Relaxed structures from a DFT study of the reaction H(g) + SiH3* → SiH2* + H2(g) (abstraction by a radical) at a surface Si atom on otherwise H-covered 4H-SiC(11-20)

They can include metastable forms and reference structures, such as a clean host or a free molecule. Learned potentials proposed many of the starting structures, and made any amorphous part.

A slab (C40H34Si41), relaxed in r2SCAN+rVV10 with the first 32 atoms held:
115
Lattice="10.6518 0 0 0 10.0684 0 0 0 25" pbc="T T F"
H 0.185 2.021 6
H 5.511 2.021 6
H 3.736 4.538 6
H 9.062 4.538 6
H 1.59 7.055 6
H 6.916 7.055 6
H 3.365 9.572 6
H 8.691 9.572 6
H 3.172 2.25 6.335
H 8.498 2.25 6.335
H 1.397 4.767 6.335
H 6.723 4.767 6.335
H 3.929 7.284 6.335
H 9.255 7.284 6.335
H 0.379 9.801 6.335
H 5.704 9.801 6.335
Si 2.663 0 7.217
Si 7.989 0 7.217
C 2.663 1.89 7.217
C 7.989 1.89 7.217
Si 0.888 2.517 7.217
Si 6.213 2.517 7.217
C 0.888 4.407 7.217
C 6.213 4.407 7.217
Si 4.438 5.034 7.217
Si 9.764 5.034 7.217
C 4.438 6.924 7.217
C 9.764 6.924 7.217
Si 0.888 7.551 7.217
Si 6.213 7.551 7.217
C 0.888 9.441 7.217
C 6.213 9.441 7.217
Si 5.316 0.004 8.738
Si 10.643 0.004 8.738
C -0.001 1.895 8.743
C 5.324 1.895 8.742
Si 3.555 2.522 8.739
Si 8.88 2.521 8.738
C 8.881 4.402 8.745
Si 1.785 5.038 8.739
Si 7.109 5.038 8.738
C 1.777 6.929 8.742
C 7.102 6.929 8.742
Si 3.546 7.554 8.738
Si 8.872 7.555 8.738
C 3.546 9.436 8.744
C 8.872 9.436 8.744
C 3.555 4.402 8.751
Si 2.658 0.004 10.278
Si 7.983 0.003 10.277
C 2.665 1.897 10.275
C 7.988 1.895 10.273
Si 0.891 2.52 10.277
Si 6.215 2.519 10.276
C 0.894 4.406 10.275
C 6.216 4.406 10.274
Si 4.443 5.037 10.29
Si 9.771 5.037 10.277
C 4.437 6.928 10.274
C 9.764 6.93 10.273
Si 0.885 7.554 10.277
Si 6.21 7.554 10.277
C 0.883 9.44 10.273
C 6.208 9.44 10.273
Si 5.318 0.003 11.81
Si 10.643 0.003 11.808
C 5.322 1.892 11.813
C 10.648 1.892 11.812
Si 3.554 2.521 11.814
Si 8.882 2.524 11.806
C 3.55 4.404 11.843
C 8.878 4.405 11.811
Si 1.78 5.038 11.816
Si 7.11 5.039 11.805
C 1.778 6.926 11.813
C 7.105 6.927 11.81
Si 3.546 7.558 11.806
Si 8.872 7.558 11.807
C 3.548 9.439 11.814
C 8.874 9.439 11.814
Si 2.652 0.009 13.336
Si 7.985 0.017 13.338
C 2.639 1.879 13.314
C 7.975 1.889 13.315
Si 0.888 2.522 13.335
Si 6.224 2.526 13.328
C 0.854 4.385 13.312
C 6.202 4.389 13.308
Si 9.762 5.049 13.337
C 4.459 6.936 13.315
C 9.779 6.921 13.316
Si 0.879 7.559 13.333
Si 6.214 7.562 13.332
C 0.908 9.42 13.309
C 6.241 9.425 13.312
Si 4.45 5.055 13.376
H 3.151 2.233 14.215
H 8.48 2.261 14.214
H 1.351 4.743 14.223
H 6.73 4.726 14.21
H 3.958 7.337 14.204
H 9.273 7.293 14.215
H 0.395 9.768 14.217
H 5.726 9.768 14.219
H 0.2 2.052 14.575
H 5.536 2.057 14.567
H 9.074 4.587 14.577
H 1.568 7.096 14.572
H 6.899 7.089 14.571
H 3.34 9.615 14.578
H 8.672 9.621 14.578
Si 3.777 4.643 15.603
H 2.52 5.334 16
H 3.671 3.23 16.053
H 4.889 5.279 16.369

A slab (C40H33Si41, net moment 1 μB), relaxed in r2SCAN+rVV10 with the first 32 atoms held:
114
Lattice="10.6518 0 0 0 10.0684 0 0 0 25" pbc="T T F"
H 0.185 2.021 6
H 5.511 2.021 6
H 3.736 4.538 6
H 9.062 4.538 6
H 1.59 7.055 6
H 6.916 7.055 6
H 3.365 9.572 6
H 8.691 9.572 6
H 3.172 2.25 6.335
H 8.498 2.25 6.335
H 1.397 4.767 6.335
H 6.723 4.767 6.335
H 3.929 7.284 6.335
H 9.255 7.284 6.335
H 0.379 9.801 6.335
H 5.704 9.801 6.335
Si 2.663 0 7.217
Si 7.989 0 7.217
C 2.663 1.89 7.217
C 7.989 1.89 7.217
Si 0.888 2.517 7.217
Si 6.213 2.517 7.217
C 0.888 4.407 7.217
C 6.213 4.407 7.217
Si 4.438 5.034 7.217
Si 9.764 5.034 7.217
C 4.438 6.924 7.217
C 9.764 6.924 7.217
Si 0.888 7.551 7.217
Si 6.213 7.551 7.217
C 0.888 9.441 7.217
C 6.213 9.441 7.217
Si 5.316 0.004 8.738
Si 10.643 0.004 8.738
C 5.324 1.895 8.742
C 10.651 1.895 8.743
Si 3.555 2.522 8.739
Si 8.88 2.521 8.738
C 8.881 4.402 8.745
Si 1.785 5.038 8.739
Si 7.11 5.038 8.738
C 1.777 6.929 8.742
C 7.102 6.929 8.742
Si 3.546 7.555 8.738
Si 8.872 7.555 8.738
C 3.546 9.436 8.744
C 8.872 9.436 8.744
C 3.556 4.402 8.751
Si 2.658 0.004 10.278
Si 7.983 0.003 10.278
C 2.665 1.897 10.275
C 7.988 1.895 10.273
Si 0.891 2.52 10.278
Si 6.215 2.519 10.277
C 0.895 4.406 10.276
C 6.217 4.406 10.273
Si 4.444 5.037 10.289
Si 9.772 5.037 10.277
C 4.438 6.928 10.274
C 9.764 6.929 10.273
Si 0.885 7.554 10.277
Si 6.211 7.554 10.276
C 0.883 9.441 10.273
C 6.208 9.441 10.273
Si 5.318 0.003 11.811
Si 10.643 0.003 11.809
C 5.322 1.893 11.814
C 10.646 1.891 11.811
Si 3.554 2.521 11.815
Si 8.88 2.524 11.807
C 3.552 4.405 11.842
C 8.879 4.404 11.811
Si 1.782 5.038 11.815
Si 7.112 5.04 11.803
C 1.778 6.926 11.813
C 7.106 6.927 11.81
Si 3.545 7.559 11.804
Si 8.873 7.558 11.808
C 3.548 9.438 11.813
C 8.874 9.439 11.814
Si 2.652 0.008 13.336
Si 7.985 0.017 13.339
C 2.636 1.875 13.31
C 7.973 1.889 13.317
Si 0.888 2.521 13.335
Si 6.223 2.527 13.33
C 0.855 4.385 13.311
C 6.205 4.39 13.307
Si 9.764 5.048 13.336
C 4.459 6.938 13.314
C 9.779 6.92 13.316
Si 0.88 7.558 13.333
Si 6.215 7.563 13.332
C 0.907 9.418 13.31
C 6.24 9.425 13.313
Si 4.456 5.059 13.37
H 3.137 2.24 14.217
H 8.48 2.261 14.215
H 1.348 4.741 14.226
H 6.731 4.727 14.21
H 3.957 7.335 14.204
H 9.274 7.291 14.215
H 0.396 9.766 14.218
H 5.726 9.768 14.22
H 0.2 2.053 14.575
H 5.528 2.068 14.572
H 9.077 4.583 14.576
H 1.57 7.09 14.571
H 6.898 7.088 14.572
H 3.339 9.616 14.577
H 8.672 9.621 14.579
Si 3.74 4.482 15.534
H 2.658 5.324 16.121
H 4.915 4.511 16.453
